Relaxed surfaces of InNHf3 (Pm-3m)

Miller indices refer to the conventional cell with roughly a = 4.5 Å. A slab's termination, or an adsorbate's site, needn't be the most stable one. Unless it was free, the lattice is the bulk crystal's, which may come from another functional.

A (111) slab (18 Hf, 6 In and 6 N atoms), relaxed in r2SCAN with the first 10 atoms held:
30
Lattice="6.2968 0 0 3.1484 5.4532 0 0 0 29.1386" pbc="T T F"
N 3.148 1.818 12.641
Hf 1.574 0.909 13.927
Hf 4.723 0.909 13.927
Hf 3.148 3.635 13.927
In 6.297 3.635 13.927
N 0 0 15.212
In 3.148 1.818 16.497
Hf 6.297 1.818 16.497
Hf 4.723 4.544 16.497
Hf 7.871 4.544 16.497
N 0 0 7.919
In 3.148 1.818 8.749
Hf 6.297 1.865 8.708
Hf 4.764 4.521 8.708
Hf 7.83 4.521 8.708
N 6.297 3.635 10.026
In 0 0 11.309
Hf 4.73 2.731 11.368
Hf 7.863 2.731 11.368
Hf 6.297 5.444 11.368
N 6.297 3.635 17.776
In 0 0 19.12
Hf 4.729 2.73 19.057
Hf 7.865 2.73 19.057
Hf 6.297 5.446 19.057
N 3.148 1.818 20.338
Hf 1.608 0.928 21.587
Hf 4.689 0.928 21.587
Hf 3.148 3.597 21.587
In 6.297 3.635 21.859

A (311) slab (24 Hf, 8 In and 8 N atoms), relaxed in r2SCAN with the first 14 atoms held:
40
Lattice="6.2968 0 0 3.1484 10.442 0 0 0 25.7398" pbc="T T F"
Hf 3.148 1.899 11.527
In 6.297 1.899 11.527
Hf 4.723 7.12 11.527
Hf 7.871 7.12 11.527
N 6.297 5.696 12.199
Hf 1.574 4.272 12.87
Hf 4.723 4.272 12.87
Hf 3.148 9.493 12.87
In 6.297 9.493 12.87
N 3.148 2.848 13.541
Hf 1.574 1.424 14.212
Hf 4.723 1.424 14.212
In 3.148 6.645 14.212
Hf 6.297 6.645 14.212
In 3.148 10.416 7.591
Hf 6.297 10.352 7.696
N 6.297 3.558 8.558
Hf 1.614 2.356 8.761
Hf 4.683 2.356 8.761
In 6.297 7.666 8.864
Hf 3.148 7.594 8.952
N 3.148 0.948 9.508
In 3.148 4.726 10.144
Hf 6.297 4.902 10.067
Hf 4.727 9.998 10.293
Hf 7.866 9.998 10.293
N 3.148 8.529 10.833
N 3.148 10.405 14.934
In 6.297 3.779 15.498
Hf 3.148 3.765 15.559
Hf 4.742 8.983 15.66
Hf 7.851 8.983 15.66
N 6.297 7.625 16.385
Hf 4.726 6.104 16.775
Hf 7.868 6.104 16.775
Hf 6.297 0.893 16.869
In 3.148 0.92 17.064
N 3.148 4.853 17.723
Hf 1.561 3.385 18.004
Hf 4.736 3.385 18.004

A (221) slab (42 Hf, 14 In and 14 N atoms), relaxed in r2SCAN with the first 26 atoms held:
70
Lattice="6.2968 0 0 0 18.8903 0 0 0 25.3892" pbc="T T F"
N 0 1.049 11.21
Hf 1.574 5.772 11.21
Hf 4.723 5.772 11.21
N 3.148 10.495 11.21
Hf 1.574 15.217 11.21
Hf 4.723 15.217 11.21
Hf 0 3.148 11.952
In 3.148 3.148 11.952
In 0 12.594 11.952
Hf 3.148 12.594 11.952
Hf 1.574 0.525 12.695
Hf 4.723 0.525 12.695
N 0 5.247 12.695
Hf 1.574 9.97 12.695
Hf 4.723 9.97 12.695
N 3.148 14.692 12.695
Hf 0 7.346 13.437
In 3.148 7.346 13.437
In 0 16.791 13.437
Hf 3.148 16.791 13.437
N 3.148 0 14.179
Hf 1.574 4.723 14.179
Hf 4.723 4.723 14.179
N 0 9.445 14.179
Hf 1.574 14.168 14.179
Hf 4.723 14.168 14.179
Hf 3.148 0.205 7.387
In 0 18.843 7.515
N 3.148 2.002 8.284
Hf 1.682 6.744 8.339
Hf 4.615 6.744 8.339
Hf 1.543 16.393 8.336
Hf 4.754 16.393 8.336
N 0 11.674 8.688
In 3.148 13.699 8.839
Hf 3.148 4.068 8.851
In 0 4.225 8.906
Hf 0 13.701 8.89
Hf 1.517 1.581 9.673
Hf 4.78 1.581 9.673
N 3.148 6.168 9.748
Hf 1.627 10.972 9.667
Hf 4.67 10.972 9.667
N 0 15.728 9.719
In 0 8.368 10.413
In 3.148 17.868 10.424
Hf 3.148 8.368 10.515
Hf 0 17.824 10.577
Hf 3.148 2.115 14.812
Hf 0 11.571 14.874
In 0 2.072 14.965
In 3.148 11.572 14.976
N 0 13.772 15.641
N 3.148 4.212 15.67
Hf 1.522 8.968 15.722
Hf 4.775 8.968 15.722
Hf 1.632 18.359 15.716
Hf 4.665 18.359 15.716
In 0 6.241 16.55
Hf 3.148 6.239 16.499
In 3.148 15.715 16.484
Hf 0 15.872 16.538
N 3.148 8.266 16.701
Hf 1.605 3.547 17.053
Hf 4.692 3.547 17.053
Hf 1.467 13.195 17.05
Hf 4.83 13.195 17.05
N 0 17.938 17.105
In 3.148 1.097 17.874
Hf 0 0.844 18.003
